Relaxed surfaces of Ba5Sn3 (I4/mcm)

Miller indices refer to the conventional cell with roughly a = 9.1 Å, c = 17.1 Å. A slab's termination, or an adsorbate's site, needn't be the most stable one. Unless it was free, the lattice is the bulk crystal's, which may come from another functional.

A (112) slab (20 Ba and 12 Sn atoms), relaxed in r2SCAN:
32
Lattice="10.7184 0 0 0 12.8265 0 0 0 26.0771" pbc="T T F"
Ba 7.38 12.774 8.327
Ba 9.185 9.011 8.764
Ba 3.27 7.279 9.042
Ba 2.945 11.952 9.098
Sn 5.865 9.781 9.251
Ba 8.158 3.694 9.87
Sn 5.065 1.749 10.279
Sn 10.257 12.787 10.452
Sn 4.926 4.661 10.625
Ba 1.64 3.146 10.712
Sn 10.497 6.424 10.661
Sn 4.049 9.622 11.61
Ba 6.828 7.328 11.844
Ba 6.924 11.933 11.976
Ba 0.555 9.71 12.283
Ba 2.864 6.44 12.992
Ba 3.223 0.026 13.086
Ba 5.533 3.297 13.794
Ba 9.882 5.52 14.102
Ba 9.979 0.915 14.233
Sn 2.039 3.209 14.467
Sn 6.309 0.011 15.416
Ba 4.448 9.559 15.365
Sn 1.162 11.074 15.452
Sn 6.549 6.374 15.625
Sn 1.023 8.162 15.798
Ba 8.649 10.107 16.208
Sn 0.223 3.368 16.826
Ba 2.818 0.866 17.035
Ba 3.143 5.538 16.979
Ba 7.621 2.598 17.313
Ba 9.426 6.361 17.75

A (112) slab (20 Ba and 12 Sn atoms), relaxed in r2SCAN with the first 11 atoms held:
32
Lattice="10.7184 0 0 0 12.8265 0 0 0 25.3383" pbc="T T F"
Ba 5.47 9.62 10.874
Sn 7.923 3.207 11.644
Ba 0.025 0.89 11.921
Ba 0.025 5.524 11.921
Ba 4.405 3.207 12.3
Ba 6.881 0 13.039
Ba 6.881 6.413 13.039
Ba 9.357 9.62 13.777
Ba 3.019 7.303 14.156
Ba 3.019 11.937 14.156
Sn 5.84 9.62 14.433
Ba 0.371 6.415 8.168
Ba 0.371 12.824 8.168
Ba 2.645 3.207 8.824
Ba 6.797 0.923 9.07
Ba 6.797 5.49 9.07
Sn 9.793 3.207 9.175
Sn 8.854 8.135 10.281
Sn 8.854 11.105 10.281
Sn 3.354 0.03 10.425
Sn 3.354 6.383 10.425
Ba 1.409 9.62 10.575
Ba 8.387 3.207 15.314
Sn 10.212 6.503 15.373
Sn 10.212 12.737 15.373
Sn 5.025 1.762 15.482
Sn 5.025 4.651 15.482
Ba 1.905 3.207 16.264
Sn 4.169 9.62 16.784
Ba 6.836 7.264 16.994
Ba 6.836 11.976 16.994
Ba 0.801 9.62 17.168

A (001) slab (20 Ba and 12 Sn atoms), relaxed in r2SCAN with the first 22 atoms held:
32
Lattice="9.0697 0 0 0 9.0697 0 0 0 32.9762" pbc="T T F"
Ba 0 0 12.194
Sn 3.498 1.037 12.194
Sn 8.033 3.498 12.194
Ba 4.535 4.535 12.194
Sn 1.037 5.571 12.194
Sn 5.571 8.033 12.194
Ba 6.173 1.638 14.62
Ba 1.638 2.896 14.62
Ba 7.431 6.173 14.62
Ba 2.896 7.431 14.62
Sn 0 0 16.488
Sn 4.535 4.535 16.488
Ba 2.896 1.638 18.356
Ba 7.431 2.896 18.356
Ba 1.638 6.173 18.356
Ba 6.173 7.431 18.356
Ba 0 0 20.782
Sn 5.571 1.037 20.782
Sn 1.037 3.498 20.782
Ba 4.535 4.535 20.782
Sn 8.033 5.571 20.782
Sn 3.498 8.033 20.782
Sn 0 0 8.638
Ba 6.238 1.553 9.715
Ba 1.553 2.832 9.715
Ba 7.517 6.238 9.715
Ba 2.832 7.517 9.715
Ba 2.982 1.703 23.261
Ba 7.367 2.982 23.261
Ba 1.703 6.088 23.261
Ba 6.088 7.367 23.261
Sn 4.535 4.535 24.338

A (102) slab (40 Ba and 24 Sn atoms), relaxed in r2SCAN with the first 32 atoms held:
64
Lattice="9.0697 0 0 0 24.9811 0 0 0 26.5795" pbc="T T F"
Sn 5.571 0.753 11.018
Sn 3.498 13.243 11.018
Ba 2.896 9.633 11.096
Ba 6.173 22.123 11.096
Ba 7.431 3.771 11.501
Ba 1.638 16.262 11.501
Ba 0 0 11.731
Sn 4.535 6.245 11.731
Ba 0 12.491 11.731
Sn 4.535 18.736 11.731
Ba 7.431 8.719 11.961
Ba 1.638 21.21 11.961
Ba 2.896 2.858 12.366
Sn 5.571 11.738 12.443
Ba 6.173 15.348 12.366
Sn 3.498 24.228 12.443
Sn 1.037 9.95 14.136
Sn 8.033 22.441 14.136
Ba 1.638 6.34 14.214
Ba 7.431 18.83 14.214
Ba 6.173 0.478 14.619
Ba 2.896 12.969 14.619
Sn 0 2.952 14.849
Ba 4.535 9.198 14.849
Sn 0 15.443 14.849
Ba 4.535 21.688 14.849
Ba 6.173 5.426 15.079
Ba 2.896 17.917 15.079
Ba 7.431 12.055 15.484
Ba 1.638 24.546 15.484
Sn 8.033 8.445 15.561
Sn 1.037 20.936 15.561
Ba 7.689 0.428 7.975
Ba 1.381 12.918 7.975
Sn 7.949 4.068 8.078
Sn 1.12 16.559 8.078
Ba 6.62 7.201 8.214
Ba 2.45 19.691 8.214
Ba 6.243 11.975 8.929
Ba 2.827 24.466 8.929
Ba 4.586 3.575 8.965
Ba 1.466 6.258 8.972
Sn 9.021 9.657 8.963
Ba 4.484 16.066 8.965
Ba 7.604 18.748 8.972
Sn 0.049 22.147 8.963
Sn 1.12 2.584 9.265
Sn 7.949 15.075 9.265
Sn 3.415 6.613 17.315
Sn 5.655 19.104 17.315
Ba 3.069 2.94 17.607
Ba 9.019 5.623 17.615
Sn 4.486 12.032 17.616
Ba 6.001 15.43 17.607
Ba 0.051 18.113 17.615
Sn 4.584 24.522 17.616
Ba 1.708 9.713 17.65
Ba 7.362 22.204 17.65
Ba 6.985 1.997 18.365
Ba 2.085 14.488 18.365
Sn 5.655 5.129 18.501
Sn 3.415 17.62 18.501
Ba 5.915 8.77 18.604
Ba 3.154 21.261 18.604

A (101) slab (40 Ba and 24 Sn atoms), relaxed in r2SCAN with the first 30 atoms held:
64
Lattice="10.7184 0 0 -3.0439 16.4359 0 0 0 31.8404" pbc="T T F"
Ba 5.47 5.648 12.226
Ba -1.412 13.866 12.226
Sn 8.8 7.045 12.827
Sn 1.919 15.263 12.827
Ba 3.019 1.787 13.339
Ba 6.856 10.005 13.339
Sn 10.322 0.185 13.915
Sn 3.441 8.403 13.915
Ba 9.357 3.832 14.492
Ba 2.476 12.05 14.492
Sn 5.84 3.422 15.004
Sn -1.041 11.64 15.004
Ba 0.025 8.19 15.604
Ba 3.863 16.408 15.604
Ba 6.881 6.797 15.92
Ba 0 15.015 15.92
Ba 3.019 5.404 16.236
Ba 6.856 13.621 16.236
Sn 4.085 1.953 16.837
Sn 7.923 10.171 16.837
Ba 0.568 1.543 17.349
Ba 4.405 9.761 17.349
Sn -0.397 5.19 17.925
Sn 3.441 13.408 17.925
Ba 6.906 3.588 18.502
Ba 0.025 11.806 18.502
Sn 4.963 6.548 19.014
Sn -1.919 14.766 19.014
Ba 8.293 7.946 19.614
Ba 1.412 16.164 19.614
Ba 4.816 13.415 8.178
Ba 6.56 3.478 8.397
Ba -0.478 11.94 8.406
Sn 7.893 0.306 8.921
Sn 0.973 8.941 8.896
Ba 8.347 8.106 9.393
Ba 1.436 16.267 9.386
Ba 0.054 1.916 10.235
Sn 3.589 3.205 10.248
Sn 7.165 11.604 10.162
Ba 3.872 9.991 10.513
Sn 1.938 13.018 10.833
Sn 8.695 4.777 10.934
Ba 1.336 6.054 10.951
Ba 5.255 14.478 11.716
Ba 6.96 1.756 11.99
Ba 0.184 9.912 12.043
Ba 6.697 11.899 19.797
Ba 2.965 3.619 19.851
Ba 1.626 7.334 20.125
Sn 1.23 0.598 20.907
Ba 5.545 15.757 20.89
Sn 4.943 8.793 21.008
Ba 3.009 11.82 21.327
Sn 6.336 2.171 21.592
Ba 9.871 3.459 21.605
Sn -0.284 10.207 21.679
Ba -1.466 13.705 22.447
Ba 5.445 5.545 22.455
Sn 2.032 5.07 22.919
Sn 5.908 12.87 22.945
Ba 3.365 1.898 23.444
Ba 7.359 9.871 23.434
Ba 2.065 8.396 23.663
